Relaxed structures: Fm-3m Ag(111) on P63mc CdBr2(0001) [4H polytype]

13 cells of Ag(111) on 7 of CdBr2(0001), with [4-1-3] along [5-4-10]; the film is strained by +1.4% and +1.4% in the plane and −0.9% along its normal. The learned potential PET-MAD placed the film on the substrate, for up to three pairs of terminations. DFT then relaxed up to 6 Å on each side of the interface, with the rest of the substrate held and the rest of the film rigid, and the same atoms of each slab alone.

The interface (Ag65Br56Cd28), relaxed in r2SCAN+rVV10:
149
Lattice="-1.995 10.3662 0 -7.9799 -6.9108 0 0 0 48" pbc="T T F"
Br -7.98 -4.611 6.887
Br -5.985 -1.156 6.887
Br -1.995 -1.156 6.887
Br -7.98 2.3 6.887
Br -3.99 2.3 6.887
Br -5.985 5.755 6.887
Br -1.995 5.755 6.887
Cd -7.979 -2.307 8.448
Cd -3.989 -2.307 8.448
Cd -5.984 1.148 8.448
Cd -1.994 1.148 8.448
Cd -7.979 4.603 8.448
Cd -3.989 4.603 8.448
Cd -1.994 8.059 8.448
Br -5.985 -3.459 10.009
Br -7.98 -0.004 10.009
Br -3.99 -0.004 10.009
Br -5.985 3.451 10.009
Br -1.995 3.451 10.009
Br -3.99 6.907 10.009
Br -1.995 10.362 10.009
Br -7.98 -2.304 13.151
Br -3.99 -2.304 13.151
Br -5.985 1.152 13.151
Br -1.995 1.152 13.151
Br -7.98 4.607 13.151
Br -3.99 4.607 13.151
Br -1.995 8.063 13.151
Cd -7.98 -4.607 14.722
Cd -5.985 -1.152 14.722
Cd -1.995 -1.152 14.722
Cd -7.98 2.304 14.722
Cd -3.99 2.304 14.722
Cd -5.985 5.759 14.722
Cd -1.995 5.759 14.722
Br -5.985 -3.455 16.292
Br -7.98 0 16.292
Br -3.99 0 16.292
Br 0 0 16.292
Br -5.985 3.455 16.292
Br -1.995 3.455 16.292
Br -3.99 6.911 16.292
Br -7.98 -4.607 19.457
Br -5.985 -1.152 19.457
Br -1.995 -1.152 19.457
Br -7.98 2.304 19.457
Br -3.99 2.304 19.457
Br -5.985 5.759 19.457
Br -1.995 5.759 19.457
Cd -7.98 -2.304 21.028
Cd -3.99 -2.304 21.028
Cd -5.985 1.152 21.028
Cd -1.995 1.152 21.028
Cd -7.98 4.607 21.028
Cd -3.99 4.607 21.028
Cd -1.995 8.063 21.028
Br -5.985 -3.455 22.599
Br -7.98 0 22.599
Br -3.99 0 22.599
Br 0 0 22.599
Br -5.985 3.455 22.599
Br -1.995 3.455 22.599
Br -3.99 6.911 22.599
Br -7.978 -2.307 25.687
Br -3.99 -2.301 25.686
Br -5.985 1.146 25.676
Br -1.984 1.146 25.674
Br -7.975 4.603 25.684
Br -3.989 4.611 25.672
Br -1.992 8.06 25.682
Cd -7.973 -4.613 27.239
Cd -5.986 -1.154 27.242
Cd -1.99 -1.153 27.235
Cd -7.976 2.297 27.234
Cd -3.985 2.301 27.213
Cd -5.981 5.759 27.235
Cd -1.996 5.756 27.234
Br -5.981 -3.461 28.837
Br -7.978 -0.003 28.833
Br -3.988 0.005 28.822
Br -5.973 3.449 28.818
Br -1.999 3.444 28.819
Br -3.988 6.901 28.829
Br -1.993 10.362 28.832
Ag -4.177 0.754 31.843
Ag -2.488 3.143 31.84
Ag -5.401 3.414 31.84
Ag -3.713 5.803 31.849
Ag -7.552 -4.033 31.862
Ag -2.947 -1.904 31.863
Ag -5.864 -1.637 31.865
Ag -8.781 -1.376 31.858
Ag -1.261 0.486 31.856
Ag -7.091 1.021 31.854
Ag -8.316 3.678 31.861
Ag -6.626 6.071 31.861
Ag -2.027 8.195 31.867
Ag -2.631 1.465 34.14
Ag -5.542 1.727 34.139
Ag -0.944 3.854 34.148
Ag -3.857 4.12 34.138
Ag -6.77 4.385 34.147
Ag -7.694 -5.714 34.152
Ag -6.006 -3.322 34.156
Ag -1.401 -1.195 34.153
Ag -4.316 -0.928 34.151
Ag -7.234 -0.666 34.152
Ag -8.458 1.991 34.151
Ag -2.17 6.509 34.151
Ag -5.084 6.778 34.152
Ag -6.164 -4.999 36.455
Ag -4.476 -2.607 36.455
Ag -7.391 -2.341 36.455
Ag -2.788 -0.214 36.455
Ag -5.703 0.052 36.455
Ag -8.619 0.317 36.455
Ag -1.1 2.178 36.455
Ag -4.015 2.444 36.455
Ag -6.931 2.71 36.455
Ag -9.847 2.975 36.455
Ag -2.327 4.836 36.455
Ag -5.243 5.102 36.455
Ag -3.555 7.494 36.455
Ag -7.541 -4.025 38.779
Ag -2.938 -1.898 38.779
Ag -5.853 -1.633 38.779
Ag -8.769 -1.367 38.779
Ag -1.249 0.494 38.779
Ag -4.165 0.76 38.779
Ag -7.081 1.025 38.779
Ag -2.477 3.152 38.779
Ag -5.393 3.418 38.779
Ag -8.309 3.683 38.779
Ag -3.705 5.81 38.779
Ag -6.62 6.076 38.779
Ag -2.017 8.202 38.779
Ag -7.697 -5.707 41.11
Ag -6.009 -3.315 41.11
Ag -1.405 -1.188 41.11
Ag -4.321 -0.922 41.11
Ag -7.237 -0.657 41.11
Ag -2.633 1.47 41.11
Ag -5.549 1.736 41.11
Ag -8.464 2.001 41.11
Ag -0.945 3.862 41.11
Ag -3.861 4.128 41.11
Ag -6.776 4.394 41.11
Ag -2.172 6.52 41.11
Ag -5.088 6.786 41.11

The strained slab of Fm-3m Ag(111) alone (Ag65), relaxed in r2SCAN+rVV10:
65
Lattice="-1.995 10.3662 0 -7.9799 -6.9108 0 0 0 22.4" pbc="T T F"
Ag -7.554 -4.034 6.579
Ag -2.951 -1.907 6.58
Ag -5.866 -1.64 6.58
Ag -8.782 -1.375 6.58
Ag -1.264 0.485 6.579
Ag -4.179 0.753 6.579
Ag -7.094 1.017 6.579
Ag -2.49 3.143 6.579
Ag -5.407 3.411 6.578
Ag -8.323 3.675 6.58
Ag -3.718 5.802 6.579
Ag -6.635 6.066 6.579
Ag -2.031 8.193 6.579
Ag -7.701 -5.718 8.886
Ag -6.012 -3.326 8.886
Ag -1.409 -1.2 8.886
Ag -4.324 -0.932 8.886
Ag -7.24 -0.667 8.886
Ag -2.636 1.459 8.886
Ag -5.553 1.725 8.886
Ag -8.469 1.989 8.886
Ag -0.948 3.851 8.886
Ag -3.864 4.116 8.886
Ag -6.78 4.381 8.886
Ag -2.176 6.508 8.887
Ag -5.093 6.774 8.886
Ag -6.165 -5.006 11.198
Ag -4.477 -2.614 11.198
Ag -7.393 -2.348 11.198
Ag -2.789 -0.222 11.198
Ag -5.705 0.044 11.198
Ag -8.62 0.31 11.198
Ag -1.101 2.17 11.198
Ag -4.016 2.436 11.198
Ag -6.932 2.702 11.198
Ag -9.848 2.968 11.198
Ag -2.328 4.828 11.198
Ag -5.244 5.094 11.198
Ag -3.556 7.486 11.198
Ag -7.543 -4.032 13.522
Ag -2.939 -1.906 13.522
Ag -5.854 -1.64 13.522
Ag -8.77 -1.375 13.522
Ag -1.251 0.486 13.522
Ag -4.166 0.752 13.522
Ag -7.082 1.018 13.522
Ag -2.478 3.144 13.522
Ag -5.394 3.41 13.522
Ag -8.31 3.676 13.522
Ag -3.706 5.802 13.522
Ag -6.622 6.068 13.522
Ag -2.018 8.194 13.522
Ag -7.698 -5.714 15.853
Ag -6.01 -3.322 15.853
Ag -1.406 -1.196 15.853
Ag -4.322 -0.93 15.853
Ag -7.238 -0.664 15.853
Ag -2.634 1.462 15.853
Ag -5.55 1.728 15.853
Ag -8.466 1.994 15.853
Ag -0.946 3.854 15.853
Ag -3.862 4.12 15.853
Ag -6.777 4.386 15.853
Ag -2.174 6.512 15.853
Ag -5.09 6.778 15.853
